Relaxed structures: amorphous Ge24In20Te56

A learned potential made each cell by melting and quenching, and DFT then relaxed it at 0 K.

A cell of the glass, with its volume free (Ge24In20Te56), relaxed in r2SCAN+rVV10:
100
Lattice="14.8483 0 0 0 14.8483 0 0 0 14.8483" pbc="T T T"
In 11.962 11.717 0.03
Te 14.678 2.353 0.263
Te 5.602 6.903 0.303
Te 2.589 13.722 0.322
In 3.087 5.531 0.41
Te 6.319 0.13 0.768
Te 9.215 5.175 0.811
Ge 12.649 0.759 0.918
Te 2.592 9.018 1.078
Ge 8.874 0.661 1.458
Te 13.896 10.347 1.638
Te 9.836 12.965 1.648
Ge 14.521 6.142 1.87
Te 5.968 11.252 1.92
In 0.858 12.472 2.034
Te 12.089 7.081 2.097
Ge 14.497 3.693 2.493
In 7.087 5.87 2.507
Te 6.176 3.19 2.836
Ge 3.984 9.98 3.003
Te 2.92 5.412 3.249
Te 14.018 14.435 3.178
Te 9.481 9.465 3.35
Te 12.108 3.162 3.45
Ge 1.038 7.423 3.54
Te 2.523 1.073 3.639
Ge 8.487 1.81 3.918
Ge 7.785 11.631 3.878
In 11.605 13.244 3.961
Ge 12.183 5.605 4.269
Te 2.519 11.768 4.309
Ge 1.287 3.483 4.454
Te 6.739 14.586 4.637
Ge 11.28 10.773 4.865
In 4.799 1.863 5.073
Te 6.338 6.721 5.085
Ge 4.665 8.742 5.054
Te 9.854 5.984 5.361
Te 14.528 5.976 5.511
Te 13.064 8.941 5.483
Ge 1.302 14.382 5.647
Te 10.854 0.435 5.723
In 0.873 9.908 5.773
Ge 8.304 8.703 5.983
Te 6.236 10.674 5.982
In 8.712 13.766 6.629
Te 2.773 8.011 6.684
Te 14.584 1.509 6.805
Te 3.742 3.781 6.936
Te 8.013 2.544 7.035
Te 9.782 11.156 6.987
Te 3.458 14.408 7.476
Te 0.177 11.904 7.718
In 10.02 4.477 7.766
Te 12.789 4.377 8.238
Ge 6.035 3.695 8.29
Te 6.736 8.12 8.498
In 1.972 1.795 8.619
Te 11.27 8.497 8.798
In 13.489 0.024 9.026
Te 3.839 10.383 9.162
Ge 2.278 12.702 9.315
Te 7.944 14.091 9.27
Ge 6.745 5.727 9.531
In 13.404 10.347 9.64
Te 0.226 8.04 9.706
Te 11.859 12.713 9.855
Te 5.33 1.932 10.115
In 8.873 9.08 10.148
In 12.605 6.408 10.219
Te 1.083 4.072 10.284
Ge 7.94 11.687 10.302
Te 11.796 1.928 10.413
Te 9.114 5.14 10.355
Te 0.845 0.167 10.869
Ge 5.511 11.489 10.921
Te 4.845 6.271 11.218
Ge 2.516 8.846 11.158
In 3.647 3.763 11.506
Te 4.349 13.696 11.675
Ge 14.277 2.384 11.837
Te 7.707 2.037 12.142
In 11.121 14.539 12.127
Te 1.089 10.957 12.219
Te 12.044 5.347 12.734
Te 8.425 7.83 12.689
Te 8.877 12.482 12.697
Te 11.944 9.677 12.842
In 6.761 14.344 12.915
Te 5.389 9.931 13.007
Ge 7.28 5.283 13.715
Te 13.396 13.861 13.771
In 14.544 9.171 13.933
Te 9.987 1.719 14.099
Te 0.461 6.336 14.13
Ge 10.727 7.275 14.135
In 3.217 11.263 14.147
Te 3.585 2.85 14.205
Ge 6.31 2.818 14.671
In 8.188 10.092 14.839

A cell of the glass, with its volume free (Ge24In20Te56), relaxed in r2SCAN+rVV10:
100
Lattice="14.6511 0 0 0 14.6511 0 0 0 14.6511" pbc="T T T"
Te 1.551 9.032 0.32
Te 6.086 0.839 0.53
Te 4.05 11.871 0.661
In 0.633 6.356 0.788
Te 13.188 2.794 1.163
In 4.206 2.975 1.176
Te 9.958 0.24 1.269
Te 7.551 11.553 1.536
Te 2.1 0.965 1.724
In 10.667 5.373 1.696
Te 4.468 7.667 2.062
Ge 8.044 1.987 2.224
In 13.573 13.275 2.156
Te 11.72 10.975 2.258
Te 12.784 7.098 2.386
Ge 5.603 13.348 2.468
Ge 3.019 10.037 2.713
Te 8.997 7.707 2.771
Te 1.442 4.697 2.937
Ge 12.445 0.922 3.074
Te 5.718 4.152 3.275
In 9.543 12.705 3.282
In 6.525 8.755 3.612
Te 0.952 12.171 3.949
Te 10.413 3.705 3.956
In 13.333 4.625 4.048
Ge 14.591 9.63 4.165
In 3.571 6.129 4.366
Te 7.537 0.235 4.484
Te 5.226 11.143 4.45
Te 14.481 1.875 4.673
Ge 10.775 8.65 4.764
Te 3.451 0.215 4.923
Ge 8.534 5.561 4.947
Te 11.391 13.811 5.275
In 5.477 2.244 5.465
Te 2.07 8.458 5.566
Te 8.935 10.635 5.692
Te 6.098 7.424 6.16
Te 13.596 6.038 6.448
Te 13.174 10.019 6.512
In 9.495 0.908 6.605
Te 3.357 4.298 6.62
Te 10.098 6.845 6.731
Ge 14.01 0.508 6.845
In 4.36 9.795 6.827
In 14.533 12.475 6.769
Te 7.887 3.348 6.978
Ge 6.983 12.701 7.233
Ge 10.868 11.784 7.27
Ge 3.263 14.281 7.42
Ge 1.522 6.341 7.731
Ge 8.226 8.704 7.795
Te 2.463 11.883 7.973
Ge 5.262 5.537 8.22
Te 12.064 1.686 8.257
Te 5.578 0.318 8.389
Te 1.477 1.273 8.43
In 12.984 4.361 8.604
Te 9.019 13.655 8.751
Te 6.188 10.718 8.917
Te 3.714 7.609 9.217
Te 14.364 8.061 9.492
Te 10.449 9.721 9.505
Te 0.995 4.352 9.749
Te 13.387 12.587 9.761
In 8.206 3.916 9.887
Te 10.848 5.21 10.198
Te 7.386 6.867 10.307
Te 5.047 3.53 10.38
Ge 8.58 11.346 10.779
In 0.357 14.583 10.864
In 0.168 10.487 10.964
In 5.854 0.735 11.314
Ge 0.736 6.407 11.33
Ge 11.473 7.951 11.369
Te 2.85 10.989 11.545
Ge 3.215 6.857 11.702
Te 8.561 1.723 11.852
Te 13.617 2.16 11.869
Ge 5.468 5.656 11.864
Ge 7.623 9.129 11.878
Te 6.19 12.731 12.129
Te 2.821 0.36 12.368
Te 10.459 12.67 12.467
Ge 3.348 8.934 13.023
Te 13.238 9.34 13
Te 13.72 5.645 13.185
Te 9.564 8.166 13.479
Te 10.453 4.446 13.699
Ge 11.538 1.846 13.843
Te 2.72 4.401 13.886
Te 5.857 9.006 13.883
In 0.818 2.307 14.031
In 8.197 13.431 14.034
Te 14.52 12.976 14.083
Ge 8.183 3.049 14.2
Te 6.5 5.133 14.198
In 10.989 10.555 14.204
Ge 2.286 13.685 14.621

A cell of the glass, with its volume free (Ge24In20Te56), relaxed in r2SCAN+rVV10:
100
Lattice="14.9013 0 0 0 14.9013 0 0 0 14.9013" pbc="T T T"
Te 0.606 5.909 0.041
Te 5.199 11.229 0.003
Te 8.206 6.248 0.131
Te 9.003 11.229 0.349
Te 4.636 7.401 0.406
Ge 5.892 13.781 0.527
Ge 9.224 0.013 0.817
Te 8.22 2.54 0.91
Te 12.326 8.106 1.045
Te 3.939 3.645 1.21
In 10.734 5.769 1.226
Te 1.412 9.888 1.347
Ge 11.626 10.81 1.32
In 13.392 1.888 1.724
In 2.391 1.346 1.771
Te 13.822 13.185 1.896
Te 3.785 13.868 2.5
Te 8.091 8.615 2.579
Te 11.177 0.372 2.84
In 4.312 7.47 3.202
Te 8.005 13.204 3.401
Ge 0.186 8.733 3.594
Te 10.14 4.681 3.748
Te 1.585 6.487 3.736
Ge 12.624 8.175 3.659
Te 0.464 1.794 3.829
Ge 6.036 3.274 3.811
Te 4.341 10.238 3.996
Ge 0.687 13.8 3.988
In 7.219 10.651 4.23
Te 11.208 10.295 4.276
In 8.341 6.798 4.636
Ge 4.645 14.79 4.891
Te 5.715 5.798 5.087
Ge 11.894 6.196 5.094
Te 3.96 2.34 5.314
In 10.415 1.378 5.382
Te 0.861 10.45 5.43
Ge 6.995 14.371 5.481
Ge 13.902 4.748 5.677
Te 13.431 13.995 5.716
Te 7.692 2.044 5.817
In 13.097 11.224 6.144
Ge 2.163 7.339 6.493
Te 10.197 7.47 6.638
Te 3.346 13.332 6.73
In 4.642 10.685 6.8
Te 12.351 2.805 6.978
Te 7.471 10.468 7.04
Te 10.138 13.855 7.047
Te 14.469 6.881 7.362
Ge 7.537 13.237 7.725
Te 3.129 5.105 7.862
Te 1.385 1.748 8.132
Te 7.757 4.965 8.126
In 14.671 14.411 8.216
In 10.386 4.042 8.594
Ge 0.07 9.603 8.567
Te 3.362 9.136 8.729
Te 12.434 10.563 8.783
Te 1.275 12.157 9.136
Ge 4.868 6.889 9.173
Te 6.178 0.548 9.379
Ge 3.509 14.272 9.45
Te 11.597 6.316 9.653
In 1.072 5.853 9.796
In 10.525 14.504 9.771
In 7.247 3.019 10.091
Te 8.683 7.436 10.2
Te 5.109 12.171 10.41
Te 13.203 14.68 10.666
Ge 1.07 1.674 10.832
Te 9.951 2.241 10.763
Te 14.206 3.855 10.808
Te 9.152 12.268 10.761
Ge 14.187 12.056 11.067
Te 14.847 8.509 11.221
Te 3.266 3.106 11.386
Te 3.402 6.507 11.51
Te 6.559 8.971 11.591
Ge 6.71 13.998 11.695
Te 10.574 8.745 11.991
Ge 10.918 6.079 12.242
Ge 2.404 8.841 12.172
Te 6.521 4.439 12.379
In 3.616 11.216 12.612
In 13.547 5.874 12.848
Te 1.349 12.953 13.004
In 10.485 12.585 13.206
Ge 9.096 4.17 13.431
Te 4.46 0.167 13.477
Te 12.781 10.763 13.517
In 8.312 8.87 13.741
Te 11.114 0.28 13.818
In 2.067 3.649 13.872
In 5.849 2.434 14.296
Te 0.473 1.32 14.521
Ge 2.224 7.956 14.519
Te 12.25 3.801 14.851
Ge 14.857 11.742 14.877

A cell of the glass, with its volume free (Ge24In20Te56), relaxed in r2SCAN+rVV10:
100
Lattice="14.8302 0 0 0 14.8302 0 0 0 14.8302" pbc="T T T"
In 7.918 2.039 0.343
Te 9.893 12.46 0.338
Te 13.773 10.155 0.623
Te 1.744 1.81 0.702
Ge 5.741 7.238 0.662
In 2.367 4.562 0.874
Te 0.068 6.113 1.061
Ge 2.748 13.711 1.099
Te 3.218 8.142 1.414
In 3.305 11.051 1.394
In 10.04 5.943 1.784
Te 8.687 8.543 1.804
Te 6.159 11.257 1.834
Te 12.147 3.682 1.874
Ge 12.988 12.614 1.908
Ge 14.595 1.362 2.53
Te 8.675 0.941 2.859
Te 0.636 13.564 2.876
Ge 5.856 6.074 3
Te 4.12 4.03 3.097
In 14.69 9.511 3.229
Te 12.093 7.255 3.419
Te 4.983 0.323 3.453
Ge 10.619 9.646 3.744
In 11.01 2.224 3.95
Te 8.134 5.076 3.869
Ge 3.049 8.273 4.049
Te 2.277 10.769 4.218
In 6.292 12.77 4.175
Ge 6.849 2.165 4.498
Te 0.737 7.054 4.563
Te 9.038 12.41 4.749
Te 12.445 0.044 4.841
Te 0.888 2.47 4.854
Te 5.159 7.379 5.213
Te 13.063 10.679 5.213
In 3.086 0.81 5.477
Ge 2.703 4.568 5.469
Te 9.093 8.667 5.809
In 11.308 6.863 6.086
Te 4.867 11.429 6.245
Te 10.985 3.977 6.284
Te 7.699 0.682 6.747
In 14.705 8.909 6.762
In 10.445 14.594 6.799
Ge 3.147 13.381 6.88
Te 4.261 2.853 7.114
Ge 8.717 11.123 7.091
Te 7.534 5.37 7.63
Te 0.801 12.604 7.558
Te 0.466 5.221 8.14
Te 10.994 12.205 8.174
Ge 6.605 12.477 8.217
Te 12.67 7.749 8.328
Te 2.219 8.916 8.329
Te 14.629 1.326 8.387
In 8.545 2.824 8.412
In 12.929 3.696 8.5
In 2.072 3.08 8.985
Te 4.31 14.127 9.098
Te 10.851 1.387 9.305
Ge 9.392 7.148 9.251
Te 3.971 6.108 9.524
Te 5.788 10.211 9.573
Ge 1.611 11.126 9.553
Ge 6.374 5.354 9.962
Te 11.254 5.348 10.351
Ge 3.844 11.921 10.586
Te 14.154 14.71 10.657
Te 10.231 9.728 10.75
Te 6.97 2.959 10.87
Te 14.195 10.979 10.894
In 10.642 13.66 10.858
Te 7.699 13.443 11.066
Ge 7.841 10.83 11.207
Te 7.745 7.008 11.423
Te 3.113 2.515 11.578
Te 0.176 6.882 11.66
Ge 5.217 0.482 11.928
In 3.043 6.792 12.099
In 9.257 4.267 12.173
Te 13.655 3.197 12.533
In 1.02 1.038 12.719
Ge 4.394 13.025 12.782
Te 3.259 9.511 12.853
In 0.437 9.464 12.996
Te 9.737 1.422 13.052
Ge 11.653 12.345 13.13
Ge 11.568 9.352 13.153
Te 1.824 13.143 13.436
Te 7.021 9.942 13.491
Ge 13.805 5.588 13.621
Te 11.375 6.592 13.89
Te 4.495 5.184 13.952
Ge 6.571 12.741 14.303
Te 13.269 14.137 14.445
In 12.05 1.911 14.527
Te 5.465 0.808 14.6
Ge 9.465 9.93 14.555
Te 8.041 4.815 14.755

A cell of the glass, with its volume free (Ge24In20Te56), relaxed in r2SCAN+rVV10:
100
Lattice="14.8295 0 0 0 14.8295 0 0 0 14.8295" pbc="T T T"
Te 5.493 6.383 0.118
Ge 5.495 11.885 0.182
In 1.288 0.641 0.259
In 9.138 4.076 0.447
Te 11.01 2 0.555
In 4.203 3.754 0.851
Te 2.726 13.189 0.908
In 3.069 7.658 1.117
Te 1.747 5.212 1.673
Ge 9.213 0.504 1.751
Ge 13.455 7.396 1.862
In 1.331 10.814 2.303
Te 10.296 13.089 2.348
Te 11.123 8.588 2.375
Te 4.119 9.929 2.407
Te 13.527 11.994 2.361
Te 6.397 13.126 2.421
Ge 6.614 6.767 2.5
Te 0.156 1.672 2.673
Te 7.73 9.048 2.807
Te 12.848 4.992 2.85
Te 4.798 2.076 3.11
Te 8.109 4.651 3.106
Ge 4.036 14.073 3.142
Te 0.309 8.259 3.707
In 10.408 6.252 3.912
In 14.617 14.004 3.963
Te 9.664 1.732 4.062
In 2.312 2.511 4.378
In 12.825 10.013 4.496
Te 4.965 6.705 4.612
Te 1.935 12.455 4.985
Ge 3.879 9.234 5.117
Ge 13.882 5.759 5.298
Ge 7.354 8.127 5.443
Te 1.544 4.841 5.69
Te 6.209 10.533 5.812
Te 10.662 11.645 5.817
Te 12.978 0.248 6.005
In 7.695 1.438 5.996
Te 5.826 14.272 6.279
Te 12.044 3.927 6.49
Te 0.103 10.923 6.563
Te 2.583 0.871 6.704
Te 7.112 4.144 6.717
Ge 10.508 6.121 6.655
Te 12.329 8.093 6.796
Ge 10.094 9.578 7.426
In 12.837 12.664 7.416
Ge 0.119 1.443 7.535
Ge 3.55 3.331 7.916
Te 3.169 8.073 7.876
Te 3.442 11.891 8.364
Ge 4.677 5.974 8.562
In 0.402 6.829 8.563
Te 8.812 0.943 8.698
In 5.893 10.37 8.702
Te 6.949 7.596 8.763
In 13.548 3.485 8.895
Ge 6.404 14.382 8.953
Ge 7.37 3.126 9.091
In 9.814 6.452 9.33
Te 8.149 12.007 9.251
Te 0.408 14.363 9.422
Ge 11.382 10.169 9.531
Te 1.512 3.754 9.817
Te 5.083 2.236 9.976
Te 11.662 12.786 10.067
Te 13.959 9.557 10.209
Ge 3.027 13.886 10.229
In 2.726 9.902 10.34
Te 12.06 1.719 10.537
Te 12.499 5.782 10.481
Te 8.377 4.626 10.98
Ge 1.505 1.478 11.259
Te 9.955 8.739 11.256
Te 4.201 5.952 11.359
Te 1.822 7.38 11.466
Ge 6.533 7.552 11.553
Te 5.259 9.941 11.653
In 13.953 12.25 11.826
In 7.612 12.351 11.994
Te 1.965 12.162 12.121
Ge 14.037 1.864 12.225
Ge 11.163 4.274 12.395
In 12.592 8.165 12.491
Te 9.627 14.406 12.734
Te 5.623 14.048 13.167
Te 3.005 2.27 13.591
Ge 1.036 5.276 13.796
Te 13.722 14.589 13.774
Te 12.566 10.804 13.889
Te 6.907 2.885 13.989
Te 13.561 3.793 13.978
Te 10.109 6.343 14.022
Te 7.988 10.58 14.189
Ge 14.366 7.269 14.35
Ge 7.667 0.417 14.447
Te 1.247 9.317 14.51
In 10.241 12.243 14.528

A cell of the glass, with its volume free (Ge24In20Te56), relaxed in r2SCAN+rVV10:
100
Lattice="14.7825 0 0 0 14.7825 0 0 0 14.7825" pbc="T T T"
In 3.83 10.269 0.134
Te 10.11 10.858 0.091
Ge 7.669 5.726 0.326
Ge 3.536 14.026 0.534
Ge 6.958 2.151 0.582
Te 8.789 0.017 0.975
Ge 1.845 7.476 1.047
Te 12.257 2.832 1.133
Te 6.522 7.762 1.607
Te 5.79 11.656 1.571
In 13.117 8.187 1.699
Ge 13.977 0.638 2.048
In 14.69 4.186 2.135
In 8.894 9.132 2.185
Te 8.294 3.978 2.313
Te 10.674 6.865 2.254
Te 5.007 1.263 2.42
In 11.235 12.19 2.41
Te 2.402 9.79 2.568
Te 1.506 13.465 2.589
Te 3.622 5.37 2.83
Ge 6.913 13.982 2.914
Te 13.321 10.498 3.39
Te 14.616 6.593 3.518
Te 11.86 14.699 3.675
In 6.271 5.54 3.769
Te 0.643 2.139 3.91
In 3.642 7.853 4.156
Te 9.235 11.053 4.245
Ge 11.645 6.573 4.835
Te 11.525 3.622 4.898
Ge 11.421 9.289 4.917
Ge 2.583 13.353 4.962
Te 4.551 11.664 5.117
In 5.576 1.45 5.209
Te 7.969 14.695 5.426
Te 6.128 7.994 5.455
Ge 14.099 3.685 5.768
Te 6.697 3.84 6.066
In 13.237 14.218 6.124
Te 0.48 12.202 6.21
Te 2.591 4.48 6.36
Te 2.026 8.657 6.375
Te 3.322 0.467 6.641
Te 9.376 6.663 6.619
Ge 0.709 6.352 6.885
In 6.418 12.766 6.953
Te 12.995 9.36 7.152
Te 10.854 13.242 7.447
In 10.515 4.156 7.489
Ge 4.503 9.215 7.529
Te 13.851 1.738 7.697
Ge 4.956 5.242 7.688
Te 7.81 10.495 7.879
In 1.882 2.6 8.498
In 11.122 7.747 8.578
Te 9.187 1.961 8.693
Ge 1.238 13.095 8.758
In 12.013 11.255 9.053
Te 3.331 11.472 9.126
Ge 1.574 6.677 9.207
Te 4.808 3.048 9.315
Te 12.299 5.266 9.413
Te 6.376 14.287 9.368
Ge 11.318 0.353 9.513
Te 4.09 7.478 9.694
Te 7.835 5.479 10.003
In 8.113 12.098 10.125
Te 0.272 8.646 10.407
Te 2.213 0.409 10.551
Te 1.116 4.463 10.696
Te 10.542 9.507 10.72
Te 14.16 12.173 10.689
Ge 7.624 2.866 10.923
Ge 2.792 9.503 11.298
In 4.554 12.998 11.351
Ge 3.739 4.246 11.534
Te 13.071 1.878 11.631
In 10.297 5.367 11.587
Te 9.983 13.819 11.658
Ge 6.458 6.816 12.056
Te 6.59 11.002 12.254
Ge 3.332 1.883 12.484
In 0.071 14.531 12.557
Ge 0.316 7.008 12.689
Ge 11.858 11.891 12.653
Te 5.481 0.487 13.093
Te 9.502 3.073 13.06
Te 12.451 6.389 13.252
Te 2.457 12.148 13.291
Te 8.878 7.343 13.369
Ge 11.301 0.994 13.577
In 13.589 3.846 13.595
Te 5.83 4.596 13.619
Te 3.625 7.821 13.629
Te 14.747 9.129 14.42
Te 1.711 1.233 14.505
In 7.678 12.461 14.452
Te 1.314 4.777 14.554
Te 13.137 13.328 14.592
